Relaxed structures from a DFT study of W((CH3)3CN)2(N(CH3)2) adsorbed on W(110)

They can include metastable forms and reference structures, such as a clean host or a free molecule. Learned potentials proposed many of the starting structures, and made any amorphous part.

A slab (C10H24N3W101), relaxed in rev-vdW-DF2 with the first 50 atoms held:
138
Lattice="13.7347 0 0 -4.5782 12.9492 0 0 0 27.5" pbc="T T F"
W 0 0 6
W 2.747 0 6
W 5.494 0 6
W 8.241 0 6
W 10.988 0 6
W -0.916 2.59 6
W 1.831 2.59 6
W 4.578 2.59 6
W 7.325 2.59 6
W 10.072 2.59 6
W -1.831 5.18 6
W 0.916 5.18 6
W 3.663 5.18 6
W 6.41 5.18 6
W 9.156 5.18 6
W -2.747 7.769 6
W 0 7.769 6
W 2.747 7.769 6
W 5.494 7.769 6
W 8.241 7.769 6
W -3.663 10.359 6
W -0.916 10.359 6
W 1.831 10.359 6
W 4.578 10.359 6
W 7.325 10.359 6
W 0.916 1.295 8.243
W 3.663 1.295 8.243
W 6.41 1.295 8.243
W 9.157 1.295 8.243
W 11.903 1.295 8.243
W 0 3.885 8.243
W 2.747 3.885 8.243
W 5.494 3.885 8.243
W 8.241 3.885 8.243
W 10.988 3.885 8.243
W -0.916 6.475 8.243
W 1.831 6.475 8.243
W 4.578 6.475 8.243
W 7.325 6.475 8.243
W 10.072 6.475 8.243
W -1.831 9.064 8.243
W 0.916 9.064 8.243
W 3.663 9.064 8.243
W 6.409 9.064 8.243
W 9.157 9.064 8.243
W -2.747 11.654 8.243
W 0 11.654 8.243
W 2.747 11.654 8.243
W 5.494 11.654 8.243
W 8.241 11.654 8.243
W 1.846 2.624 10.428
W 2.746 0.011 10.482
W 8.244 0 10.476
W -0.909 2.585 10.502
W 4.59 2.591 10.484
W 7.33 2.588 10.486
W 10.093 2.575 10.505
W 0.911 5.19 10.483
W 3.671 5.192 10.486
W 6.413 5.176 10.492
W 9.163 5.176 10.493
W 11.902 5.174 10.489
W -2.743 7.768 10.487
W -0.007 7.774 10.486
W 2.744 7.772 10.489
W 5.493 7.765 10.489
W 8.243 7.764 10.488
W 7.314 10.35 10.473
W -0.946 10.375 10.512
W 1.82 10.361 10.48
W 4.568 10.356 10.479
W 10.054 10.36 10.491
W -4.572 12.929 10.51
W 0.914 12.946 10.48
W 6.424 12.945 10.511
W 3.704 1.318 12.62
W 9.151 1.303 12.641
W 0.97 1.375 12.606
W 2.745 3.901 12.617
W 3.647 9.045 12.648
W 6.402 9.045 12.629
W 0.912 9.051 12.638
W 9.143 9.067 12.625
W 5.436 11.633 12.64
W 2.716 11.652 12.627
W 6.426 1.298 12.653
W 11.003 3.849 12.668
W -0.005 3.907 12.655
W 5.504 3.895 12.661
W 8.246 3.885 12.663
W -0.925 6.476 12.655
W 1.828 6.479 12.664
W 4.581 6.472 12.668
W 7.324 6.463 12.661
W 10.073 6.454 12.655
W -1.837 9.045 12.67
W 8.213 11.641 12.719
W 0.006 11.651 12.662
W 11.898 1.246 12.822
W -2.737 11.649 12.926
N 7.778 12.726 14.596
H 5.34 11.226 14.727
W 0.523 0.256 14.818
N -2.686 11.812 14.945
H -0.09 10.979 15.02
H 9.626 0.064 15.115
H -1.762 9.182 15.086
H 7.401 10.118 15.421
H 2.799 2.987 15.488
C 5.506 12.074 15.454
H 0.56 3.716 15.699
H 3.245 1.292 15.817
C 6.98 12.227 15.785
H 10.41 9.38 15.937
N 1.18 1.715 15.973
C -2.252 9.614 15.987
C -0.492 11.389 15.973
H -0.256 12.46 16.026
C 2.571 2.103 16.124
H -0.753 2.587 16.113
C -1.999 11.122 16.07
C 7.52 10.861 16.227
C 0.299 2.826 16.314
H 4.938 11.721 16.331
H 8.59 10.921 16.466
H 11.277 1.269 16.623
H 0.049 10.867 16.779
C 11.677 0.292 16.932
H -1.808 9.095 16.85
H 6.98 10.505 17.118
H 12.726 0.418 17.249
H 2.789 2.375 17.174
H 0.407 3.097 17.381
C -2.499 11.645 17.428
H -2.345 12.728 17.517
H -3.569 11.437 17.572
H 6.526 12.895 17.805
H -1.95 11.148 18.241

A slab (C10H24N3W101), relaxed in rev-vdW-DF2 with the first 50 atoms held:
138
Lattice="13.7347 0 0 -4.5782 12.9492 0 0 0 27.5" pbc="T T F"
W 0 0 6
W 2.747 0 6
W 5.494 0 6
W 8.241 0 6
W 10.988 0 6
W -0.916 2.59 6
W 1.831 2.59 6
W 4.578 2.59 6
W 7.325 2.59 6
W 10.072 2.59 6
W -1.831 5.18 6
W 0.916 5.18 6
W 3.663 5.18 6
W 6.41 5.18 6
W 9.156 5.18 6
W -2.747 7.769 6
W 0 7.769 6
W 2.747 7.769 6
W 5.494 7.769 6
W 8.241 7.769 6
W -3.663 10.359 6
W -0.916 10.359 6
W 1.831 10.359 6
W 4.578 10.359 6
W 7.325 10.359 6
W 0.916 1.295 8.243
W 3.663 1.295 8.243
W 6.41 1.295 8.243
W 9.157 1.295 8.243
W 11.903 1.295 8.243
W 0 3.885 8.243
W 2.747 3.885 8.243
W 5.494 3.885 8.243
W 8.241 3.885 8.243
W 10.988 3.885 8.243
W -0.916 6.475 8.243
W 1.831 6.475 8.243
W 4.578 6.475 8.243
W 7.325 6.475 8.243
W 10.072 6.475 8.243
W -1.831 9.064 8.243
W 0.916 9.064 8.243
W 3.663 9.064 8.243
W 6.409 9.064 8.243
W 9.157 9.064 8.243
W -2.747 11.654 8.243
W 0 11.654 8.243
W 2.747 11.654 8.243
W 5.494 11.654 8.243
W 8.241 11.654 8.243
W 6.391 5.152 10.436
W 2.748 0.005 10.487
W 10.988 0.002 10.485
W 13.731 0.002 10.487
W 1.827 2.592 10.49
W 4.57 2.58 10.487
W 7.329 2.579 10.487
W 10.074 2.593 10.486
W 12.815 2.592 10.489
W 0.912 5.179 10.482
W 3.651 5.181 10.482
W 9.146 5.176 10.495
W 11.883 5.193 10.502
W -0.005 7.77 10.478
W 2.747 7.769 10.476
W 5.501 7.762 10.489
W 8.245 7.779 10.515
W 10.974 7.773 10.516
W 4.599 10.349 10.497
W -3.652 10.364 10.485
W -0.908 10.364 10.481
W 1.839 10.36 10.479
W 7.341 10.356 10.497
W 0.919 12.948 10.49
W 3.666 12.946 10.486
W 5.491 3.874 12.616
W 7.259 6.403 12.64
W -0.901 6.454 12.633
W 4.539 6.458 12.63
W 0.952 9.071 12.63
W 3.653 9.064 12.638
W -2.742 11.685 12.629
W 0.018 11.679 12.645
W 5.496 11.67 12.647
W 8.253 11.659 12.646
W 0.915 1.307 12.662
W 3.659 1.299 12.665
W 6.41 1.288 12.66
W 9.163 1.286 12.654
W 11.901 1.309 12.654
W -0.004 3.882 12.658
W 2.734 3.876 12.66
W 8.25 3.858 12.654
W 10.98 3.912 12.656
W 1.815 6.472 12.65
W -1.765 9.088 12.666
W 9.172 9.1 12.729
W 2.756 11.659 12.652
W 10.066 6.519 12.817
W 6.396 9.07 12.809
N 9.773 7.876 14.532
H -1.186 8.367 14.619
W 7.844 7.511 14.852
H -2.168 9.933 14.902
N 6.32 8.968 15.038
H 7.773 3.703 15.263
H 4.809 7.471 15.25
C -1.856 8.952 15.318
H 7.625 10.615 15.393
H -2.029 6.211 15.549
H 4.247 9.157 15.5
H 5.893 10.956 15.649
H 5.459 4.641 15.66
C 10.673 8.122 15.724
C 5.083 8.448 15.67
C 6.688 10.196 15.78
N 7.55 6.269 16.087
H -1.184 9.177 16.16
C 8.052 3.908 16.315
C 11.127 6.777 16.298
H 9.13 4.118 16.352
H 9.591 9.897 16.389
H 10.255 6.173 16.586
C 5.728 4.782 16.72
H 5.237 8.332 16.759
C 9.912 8.925 16.792
H 7.842 2.992 16.89
C 7.229 5.089 16.851
H 6.794 9.978 16.859
H 5.123 5.609 17.121
H -1.974 6.933 17.185
H 9.032 8.371 17.157
H 5.471 3.863 17.268
H -3.166 9.115 17.655
C 7.589 5.357 18.324
H 8.663 5.568 18.429
H 7.025 6.222 18.704
H 7.343 4.48 18.941

A slab (C10H24N3W101), relaxed in rev-vdW-DF2 with the first 50 atoms held:
138
Lattice="13.7347 0 0 -4.5782 12.9492 0 0 0 27.5" pbc="T T F"
W 0 0 6
W 2.747 0 6
W 5.494 0 6
W 8.241 0 6
W 10.988 0 6
W -0.916 2.59 6
W 1.831 2.59 6
W 4.578 2.59 6
W 7.325 2.59 6
W 10.072 2.59 6
W -1.831 5.18 6
W 0.916 5.18 6
W 3.663 5.18 6
W 6.41 5.18 6
W 9.156 5.18 6
W -2.747 7.769 6
W 0 7.769 6
W 2.747 7.769 6
W 5.494 7.769 6
W 8.241 7.769 6
W -3.663 10.359 6
W -0.916 10.359 6
W 1.831 10.359 6
W 4.578 10.359 6
W 7.325 10.359 6
W 0.916 1.295 8.243
W 3.663 1.295 8.243
W 6.41 1.295 8.243
W 9.157 1.295 8.243
W 11.903 1.295 8.243
W 0 3.885 8.243
W 2.747 3.885 8.243
W 5.494 3.885 8.243
W 8.241 3.885 8.243
W 10.988 3.885 8.243
W -0.916 6.475 8.243
W 1.831 6.475 8.243
W 4.578 6.475 8.243
W 7.325 6.475 8.243
W 10.072 6.475 8.243
W -1.831 9.064 8.243
W 0.916 9.064 8.243
W 3.663 9.064 8.243
W 6.409 9.064 8.243
W 9.157 9.064 8.243
W -2.747 11.654 8.243
W 0 11.654 8.243
W 2.747 11.654 8.243
W 5.494 11.654 8.243
W 8.241 11.654 8.243
W 2.739 0.027 10.486
W 5.495 0.001 10.481
W 8.241 0.002 10.482
W -0.89 2.571 10.514
W 1.837 2.605 10.478
W 4.586 2.593 10.488
W 7.329 2.588 10.486
W 10.079 2.586 10.484
W -1.83 5.177 10.484
W 0.91 5.187 10.482
W 3.669 5.185 10.488
W 6.414 5.176 10.491
W 9.161 5.176 10.485
W -2.745 7.768 10.479
W -0.005 7.776 10.482
W 2.743 7.773 10.489
W 5.49 7.762 10.489
W 8.24 7.759 10.486
W 7.31 10.348 10.476
W -0.924 10.366 10.481
W 1.824 10.364 10.484
W 4.571 10.363 10.486
W 10.045 10.361 10.486
W -4.56 12.939 10.488
W 6.436 12.933 10.514
W 3.687 1.304 12.631
W 9.158 1.301 12.644
W 11.888 1.304 12.643
W 2.766 3.908 12.621
W 10.988 3.891 12.645
W -0.917 6.491 12.65
W 1.835 6.5 12.64
W 6.385 9.044 12.631
W 9.172 9.025 12.618
W 3.639 9.059 12.65
W -0.004 11.663 12.649
W 6.419 1.297 12.654
W 0 3.933 12.661
W 5.507 3.889 12.661
W 8.246 3.882 12.659
W 4.581 6.467 12.664
W 7.324 6.454 12.651
W 10.074 6.464 12.654
W -1.831 9.063 12.651
W 0.908 9.073 12.652
W -2.75 11.66 12.692
W 2.732 11.653 12.653
W 5.446 11.652 12.656
W 8.191 11.576 12.849
W 0.939 1.339 12.858
N 0.707 1.358 14.907
H 0.012 4.129 14.874
H 6.292 9.33 14.929
N 8.126 11.498 14.903
W -3.888 12.374 14.92
H 5.324 11.526 14.984
H 1.759 3.83 15.296
H 12.022 2.421 15.413
C 0.721 3.727 15.646
H -1.782 9.567 15.596
H 7.869 8.941 15.71
C 6.942 9.523 15.815
H -0.507 11.606 15.796
C 5.892 11.788 15.908
H 6.042 12.876 15.919
C 0.377 2.292 16.017
H 10.213 9.555 15.993
C 7.215 11.023 15.975
N -2.599 11.46 16.1
H 3.269 0.189 16.224
C 12.61 2.204 16.323
C -2.559 10.013 16.257
C -1.307 12.058 16.42
H 0.574 4.405 16.503
H 12.342 1.201 16.678
H 6.371 9.137 16.675
H 5.229 11.503 16.74
H 2.269 2.048 17.077
H 12.327 2.937 17.095
C 1.194 1.906 17.262
H -2.31 9.746 17.302
C 7.856 11.244 17.357
H 1.022 0.852 17.534
H 8.788 10.673 17.459
H -1.056 11.89 17.484
H 8.086 12.306 17.524
H 0.905 2.533 18.118
H 7.164 10.919 18.148

A slab (C10H24N3W101), relaxed in rev-vdW-DF2 with the first 50 atoms held:
138
Lattice="13.7347 0 0 -4.5782 12.9492 0 0 0 27.5" pbc="T T F"
W 0 0 6
W 2.747 0 6
W 5.494 0 6
W 8.241 0 6
W 10.988 0 6
W -0.916 2.59 6
W 1.831 2.59 6
W 4.578 2.59 6
W 7.325 2.59 6
W 10.072 2.59 6
W -1.831 5.18 6
W 0.916 5.18 6
W 3.663 5.18 6
W 6.41 5.18 6
W 9.156 5.18 6
W -2.747 7.769 6
W 0 7.769 6
W 2.747 7.769 6
W 5.494 7.769 6
W 8.241 7.769 6
W -3.663 10.359 6
W -0.916 10.359 6
W 1.831 10.359 6
W 4.578 10.359 6
W 7.325 10.359 6
W 0.916 1.295 8.243
W 3.663 1.295 8.243
W 6.41 1.295 8.243
W 9.157 1.295 8.243
W 11.903 1.295 8.243
W 0 3.885 8.243
W 2.747 3.885 8.243
W 5.494 3.885 8.243
W 8.241 3.885 8.243
W 10.988 3.885 8.243
W -0.916 6.475 8.243
W 1.831 6.475 8.243
W 4.578 6.475 8.243
W 7.325 6.475 8.243
W 10.072 6.475 8.243
W -1.831 9.064 8.243
W 0.916 9.064 8.243
W 3.663 9.064 8.243
W 6.409 9.064 8.243
W 9.157 9.064 8.243
W -2.747 11.654 8.243
W 0 11.654 8.243
W 2.747 11.654 8.243
W 5.494 11.654 8.243
W 8.241 11.654 8.243
W 4.598 2.616 10.436
W 5.493 0.012 10.495
W 10.986 -0.001 10.485
W -0.899 2.573 10.496
W 1.841 2.586 10.489
W 7.336 2.589 10.487
W 10.076 2.587 10.486
W -1.829 5.172 10.479
W 0.916 5.18 10.476
W 3.658 5.19 10.483
W 6.416 5.19 10.487
W 9.159 5.177 10.49
W -0.002 7.774 10.478
W 2.746 7.773 10.482
W 5.49 7.772 10.49
W 8.237 7.767 10.487
W 10.986 7.761 10.481
W 10.071 10.348 10.485
W -0.923 10.371 10.516
W 1.812 10.375 10.502
W 4.574 10.362 10.489
W 7.322 10.362 10.487
W -4.57 12.935 10.496
W -1.839 12.942 10.515
W 3.66 12.946 10.487
W 11.889 1.288 12.646
W 3.707 1.381 12.641
W -0.003 3.894 12.638
W 2.749 3.927 12.63
W 5.503 3.89 12.617
W -0.91 6.439 12.63
W 10.055 6.449 12.645
W 9.13 9.05 12.629
W 0.94 9.058 12.633
W 8.24 11.641 12.646
W 6.437 1.295 12.653
W 9.166 1.291 12.655
W 8.247 3.887 12.661
W 10.986 3.875 12.652
W 1.829 6.491 12.65
W 4.582 6.489 12.66
W 7.32 6.477 12.665
W -1.831 8.994 12.666
W 3.664 9.069 12.658
W 6.398 9.06 12.662
W -2.775 11.627 12.728
W 2.718 11.653 12.656
W 5.479 11.652 12.654
W 0.905 1.305 12.809
W -0.044 11.645 12.817
N -1.421 11.47 14.533
H -0.954 8.689 14.618
W 2.854 0.461 14.853
H -2.758 9.092 14.902
N 0.97 1.407 15.036
H 6.42 1.81 15.312
H 1.868 3.334 15.251
C -1.73 9.126 15.318
H 9.018 12.57 15.389
H 0.091 3.293 15.498
H 0.796 10.207 15.548
H 12.688 1.136 15.643
C 1.04 2.746 15.669
H 4.746 3.673 15.681
C -1.351 10.539 15.724
C -0.063 0.645 15.776
N 3.917 1.154 16.095
H -1.717 8.417 16.16
C 0.069 10.561 16.298
H 6.473 0.397 16.406
C 6.305 1.482 16.363
H -3.386 10.963 16.39
H 0.346 11.585 16.586
C 4.688 3.372 16.74
H 1.199 2.64 16.759
C -2.362 10.987 16.793
H 0.176 0.619 16.855
C 4.905 1.856 16.875
H 7.084 1.99 16.951
H 3.699 3.66 17.126
H 0.135 9.912 17.184
H -2.136 12.002 17.157
H 5.457 3.925 17.301
H -2.319 10.305 17.657
C 4.748 1.426 18.346
H 4.911 0.343 18.453
H 3.737 1.664 18.707
H 5.479 1.953 18.978
